Relaxed structures: P2/c GdTaO4(001) on Pm-3m SrTiO3(110)

3 cells of GdTaO4(001) on 4 of SrTiO3(110), with [010] along [1-10]; the film is strained by +1.2% and +1.0% in the plane and −0.7% along its normal. The learned potential PET-MAD placed the film on the substrate, for up to three pairs of terminations. DFT then relaxed up to 6 Å on each side of the interface, with the rest of the substrate held and the rest of the film rigid, and the same atoms of each slab alone.

The interface (21 Gd, 168 O, 28 Sr, 21 Ta and 28 Ti atoms), relaxed in r2SCAN+rVV10:
266
Lattice="0 5.5182 0 -15.6079 0 0 0 0 50.4" pbc="T T F"
O -13.654 4.438 6.553
O -9.752 4.438 6.553
O -5.85 4.438 6.553
O -1.948 4.438 6.553
O -15.606 2.602 7.458
O -11.704 2.602 7.458
O -7.802 2.602 7.458
O -3.9 2.602 7.458
Sr -11.704 0.075 7.635
Sr -7.802 0.075 7.635
Sr -3.901 0.075 7.635
Sr 0.002 0.075 7.635
Ti -13.656 3.034 7.581
Ti -9.754 3.034 7.581
Ti -5.852 3.034 7.581
Ti -1.95 3.034 7.581
O -13.656 1.203 8.871
O -9.754 1.203 8.871
O -5.852 1.203 8.871
O -1.95 1.203 8.871
O -13.658 3.964 9.132
O -9.755 3.964 9.132
O -5.854 3.964 9.132
O -1.952 3.964 9.132
Ti -13.655 0.065 10.359
Ti -9.753 0.065 10.359
Ti -5.851 0.065 10.359
Ti -1.949 0.065 10.359
Sr -11.705 2.793 10.405
Sr -7.803 2.793 10.405
Sr -3.901 2.793 10.405
Sr 0.001 2.793 10.405
O -11.706 5.502 10.367
O -7.804 5.502 10.367
O -3.902 5.502 10.367
O 0 5.502 10.367
O -13.657 1.38 11.751
O -9.755 1.38 11.751
O -5.853 1.38 11.751
O -1.951 1.38 11.751
O -13.657 4.139 11.751
O -9.755 4.139 11.751
O -5.853 4.139 11.751
O -1.951 4.139 11.751
Sr -11.706 0 13.131
Sr -7.804 0 13.131
Sr -3.902 0 13.131
Sr 0 0 13.131
Ti -13.657 2.759 13.131
O -11.706 2.759 13.131
Ti -9.755 2.759 13.131
O -7.804 2.759 13.131
Ti -5.853 2.759 13.131
O -3.902 2.759 13.131
Ti -1.951 2.759 13.131
O 0 2.759 13.131
O -13.657 1.38 14.511
O -9.755 1.38 14.511
O -5.853 1.38 14.511
O -1.951 1.38 14.511
O -13.657 4.139 14.511
O -9.755 4.139 14.511
O -5.853 4.139 14.511
O -1.951 4.139 14.511
Ti -13.657 0 15.89
O -11.706 0 15.89
Ti -9.755 0 15.89
O -7.804 0 15.89
Ti -5.853 0 15.89
O -3.902 0 15.89
Ti -1.951 0 15.89
O 0 0 15.89
Sr -11.706 2.759 15.89
Sr -7.804 2.759 15.89
Sr -3.902 2.759 15.89
Sr 0 2.759 15.89
O -13.657 1.38 17.27
O -9.755 1.38 17.27
O -5.853 1.38 17.27
O -1.951 1.38 17.27
O -13.657 4.139 17.27
O -9.755 4.139 17.27
O -5.853 4.139 17.27
O -1.951 4.139 17.27
Sr -11.706 0 18.649
Sr -7.804 0 18.649
Sr -3.902 0 18.649
Sr 0 0 18.649
Ti -13.657 2.759 18.649
O -11.706 2.759 18.649
Ti -9.755 2.759 18.649
O -7.804 2.759 18.649
Ti -5.853 2.759 18.649
O -3.902 2.759 18.649
Ti -1.951 2.759 18.649
O 0 2.759 18.649
O -9.733 4.209 19.915
O -1.976 1.339 20.048
O -13.665 1.373 20.024
O -13.67 4.136 19.989
O -5.849 4.161 19.998
O -9.748 1.436 20.09
O -5.812 1.404 20.078
O -1.959 4.07 20.096
Sr -11.75 2.779 21.291
Ti -13.7 0.022 21.388
Ti -9.777 0.002 21.39
O -7.768 0.015 21.39
Ti -5.859 0.011 21.413
Sr -7.778 2.746 21.351
Sr -3.881 2.787 21.418
Sr -0.036 2.788 21.448
O -11.697 5.476 21.368
O -3.896 5.455 21.431
O -0.032 5.505 21.398
Ti -1.964 0.069 21.469
O -9.678 3.903 22.511
O -5.851 4.002 22.724
O -13.701 4.079 22.69
O -13.674 1.256 22.79
O -9.751 1.124 22.924
O -5.789 1.292 22.914
O -1.989 1.366 22.869
O -1.922 4.149 22.979
O -11.73 2.736 23.761
Sr -11.8 0.006 23.995
Ti -9.91 2.853 24.043
Sr -15.545 0.088 24.146
Sr -3.978 0.084 24.091
O -15.477 2.624 24.121
Ti -13.611 2.849 24.134
Sr -7.856 5.487 24.085
O -7.886 2.659 24.218
Ti -6.05 2.853 24.235
Ti -1.841 2.928 24.412
O -3.682 2.758 24.698
O -9.954 4.349 25.064
O -5.841 4.237 25.348
O -13.643 4.146 25.428
O -13.181 1.414 25.698
O -1.321 4.156 25.766
O -1.365 1.482 25.859
O -5.913 1.63 25.884
O -10.46 1.915 25.951
O -3.563 5.335 26.372
O -8.117 5.399 26.486
Gd -15.037 3.353 27.007
Gd -4.422 3.38 26.959
Ta -11.872 1.323 27.091
Gd -9.482 3.711 27.131
Ta -2.006 0.361 27.188
Ta -6.814 0.834 27.313
O -11.027 5.316 27.742
O -0.376 5.15 27.911
O -5.7 5.079 28.073
O -3.004 1.638 28.327
O -8.211 1.869 28.324
O -13.343 1.764 28.39
O -11.011 2.518 28.466
O -5.785 2.296 28.56
O -0.564 2.263 28.604
O -2.953 4.36 28.722
O -13.612 4.351 28.818
O -8.343 4.452 29.024
Gd -14.96 0.575 29.685
Ta -1.901 3.075 29.693
Ta -12.473 3.206 29.706
Ta -7.157 3.156 29.735
Gd -9.791 0.648 29.756
Gd -4.533 0.586 29.761
O -0.794 4.333 30.516
O -11.196 4.38 30.459
O -5.972 4.341 30.559
O -8.507 2.422 30.987
O -3.298 2.422 30.959
O -13.711 2.461 31.022
O -11.349 1.735 31.076
O -6.143 1.725 31.086
O -0.924 1.711 31.112
O -13.885 5.318 31.594
O -8.682 5.318 31.594
O -3.48 5.318 31.594
Ta -12.675 1.016 32.355
Ta -7.473 1.016 32.355
Ta -2.27 1.016 32.355
Gd -15.275 3.537 32.358
Gd -10.073 3.537 32.358
Gd -4.87 3.537 32.358
O -11.461 5.32 33.116
O -6.258 5.32 33.116
O -1.055 5.32 33.116
O -14.021 1.728 33.641
O -8.818 1.728 33.641
O -3.616 1.728 33.641
O -11.639 2.42 33.7
O -6.436 2.42 33.7
O -1.234 2.42 33.7
O -14.199 4.347 34.223
O -8.996 4.347 34.223
O -3.793 4.347 34.223
Gd -15.589 0.611 34.984
Gd -10.386 0.611 34.984
Gd -5.183 0.611 34.984
Ta -12.985 3.132 34.984
Ta -7.783 3.132 34.984
Ta -2.58 3.132 34.984
O -11.773 4.347 35.745
O -6.57 4.347 35.745
O -1.368 4.347 35.745
O -11.95 1.727 36.328
O -6.748 1.727 36.328
O -1.545 1.727 36.328
O -14.332 2.422 36.27
O -9.13 2.422 36.27
O -3.927 2.422 36.27
O -14.511 5.318 36.848
O -9.309 5.318 36.848
O -4.106 5.318 36.848
Ta -13.302 1.016 37.609
Ta -8.099 1.016 37.609
Ta -2.896 1.016 37.609
Gd -10.699 3.537 37.613
Gd -5.497 3.537 37.613
Gd -0.294 3.537 37.613
O -12.087 5.32 38.371
O -6.884 5.32 38.371
O -1.682 5.32 38.371
O -14.65 1.766 38.832
O -9.447 1.766 38.832
O -4.245 1.766 38.832
O -12.269 2.408 38.988
O -7.066 2.408 38.988
O -1.864 2.408 38.988
O -14.788 4.411 39.43
O -9.585 4.411 39.43
O -4.382 4.411 39.43
Gd -11.008 0.626 40.227
Gd -5.806 0.626 40.227
Gd -0.603 0.626 40.227
Ta -13.632 3.175 40.217
Ta -8.429 3.175 40.217
Ta -3.226 3.175 40.217
O -12.417 4.395 41.011
O -7.215 4.395 41.011
O -2.012 4.395 41.011
O -15.002 2.363 41.309
O -9.799 2.363 41.309
O -4.596 2.363 41.309
O -12.516 1.83 41.745
O -7.314 1.83 41.745
O -2.111 1.83 41.745
O -15.185 5.234 42.103
O -9.982 5.234 42.103
O -4.779 5.234 42.103
Ta -13.849 0.862 42.841
Ta -8.647 0.862 42.841
Ta -3.444 0.862 42.841
Gd -11.205 3.54 42.77
Gd -6.003 3.54 42.77
Gd -0.8 3.54 42.77
O -12.73 5.179 43.679
O -7.528 5.179 43.679
O -2.325 5.179 43.679
O -14.745 2.063 43.899
O -9.542 2.063 43.899
O -4.34 2.063 43.899

The strained slab of P2/c GdTaO4(001) alone (21 Gd, 84 O and 21 Ta atoms), relaxed in r2SCAN+rVV10:
126
Lattice="0 5.5182 0 -15.6079 0 0 0 0 32" pbc="T T F"
O -10.482 2.423 7.007
O -13.241 1.933 7.064
O -0.991 1.937 7.098
O -5.915 2.246 7.087
O -7.878 5.444 7.242
O -2.899 5.12 7.252
Ta -11.715 1.573 8.07
Gd -9.293 3.908 8.086
Ta -1.757 0.693 8.185
Ta -6.779 1.061 8.179
Gd -14.828 3.052 8.159
Gd -4.296 3.561 8.164
O -10.835 5.472 8.579
O -0.317 5.086 8.715
O -5.51 5.323 8.85
O -3.023 1.779 9.301
O -8.166 1.971 9.278
O -13.216 1.706 9.607
O -10.91 2.624 9.569
O -0.549 2.153 9.687
O -5.728 2.411 9.701
O -13.581 4.3 9.848
O -3.029 4.402 9.948
O -8.264 4.546 10.016
Gd -14.897 0.5 10.706
Gd -4.543 0.646 10.788
Gd -9.778 0.697 10.771
Ta -1.914 3.083 10.757
Ta -12.417 3.2 10.802
Ta -7.144 3.202 10.786
O -0.738 4.33 11.499
O -11.17 4.454 11.506
O -5.961 4.432 11.56
O -8.513 2.447 12.005
O -3.291 2.448 12.015
O -11.32 1.782 12.144
O -13.679 2.511 12.135
O -0.923 1.738 12.164
O -6.136 1.802 12.169
O -13.882 5.355 12.646
O -8.68 5.355 12.646
O -3.477 5.355 12.646
Ta -12.673 1.052 13.407
Ta -7.47 1.052 13.407
Ta -2.267 1.052 13.407
Gd -15.273 3.574 13.41
Gd -10.07 3.574 13.41
Gd -4.868 3.574 13.41
O -11.458 5.357 14.169
O -6.256 5.357 14.169
O -1.053 5.357 14.169
O -14.018 1.765 14.694
O -8.816 1.765 14.694
O -3.613 1.765 14.694
O -11.637 2.456 14.752
O -6.434 2.456 14.752
O -1.231 2.456 14.752
O -14.196 4.384 15.275
O -8.994 4.384 15.275
O -3.791 4.384 15.275
Gd -15.586 0.648 16.036
Gd -10.383 0.648 16.036
Gd -5.181 0.648 16.036
Ta -12.983 3.169 16.036
Ta -7.78 3.169 16.036
Ta -2.578 3.169 16.036
O -11.77 4.384 16.797
O -6.568 4.384 16.797
O -1.365 4.384 16.797
O -14.33 2.458 17.323
O -9.127 2.458 17.323
O -3.924 2.458 17.323
O -11.948 1.764 17.38
O -6.745 1.764 17.38
O -1.542 1.764 17.38
O -14.509 5.355 17.9
O -9.306 5.355 17.9
O -4.104 5.355 17.9
Ta -13.299 1.052 18.662
Ta -8.096 1.052 18.662
Ta -2.894 1.052 18.662
Gd -10.697 3.574 18.665
Gd -5.494 3.574 18.665
Gd -0.291 3.574 18.665
O -12.085 5.357 19.423
O -6.882 5.357 19.423
O -1.679 5.357 19.423
O -14.648 1.803 19.884
O -9.445 1.803 19.884
O -4.242 1.803 19.884
O -12.266 2.445 20.04
O -7.064 2.445 20.04
O -1.861 2.445 20.04
O -14.785 4.447 20.482
O -9.583 4.447 20.482
O -4.38 4.447 20.482
Gd -11.006 0.663 21.279
Gd -5.803 0.663 21.279
Gd -0.6 0.663 21.279
Ta -13.629 3.212 21.269
Ta -8.427 3.212 21.269
Ta -3.224 3.212 21.269
O -12.415 4.432 22.063
O -7.212 4.432 22.063
O -2.01 4.432 22.063
O -14.999 2.4 22.361
O -9.796 2.4 22.361
O -4.594 2.4 22.361
O -12.514 1.867 22.797
O -7.311 1.867 22.797
O -2.108 1.867 22.797
O -15.182 5.27 23.155
O -9.979 5.27 23.155
O -4.777 5.27 23.155
Gd -11.203 3.577 23.822
Gd -6 3.577 23.822
Gd -0.797 3.577 23.822
Ta -13.847 0.899 23.893
Ta -8.644 0.899 23.893
Ta -3.441 0.899 23.893
O -12.728 5.215 24.731
O -7.525 5.215 24.731
O -2.322 5.215 24.731
O -14.742 2.1 24.951
O -9.54 2.1 24.951
O -4.337 2.1 24.951
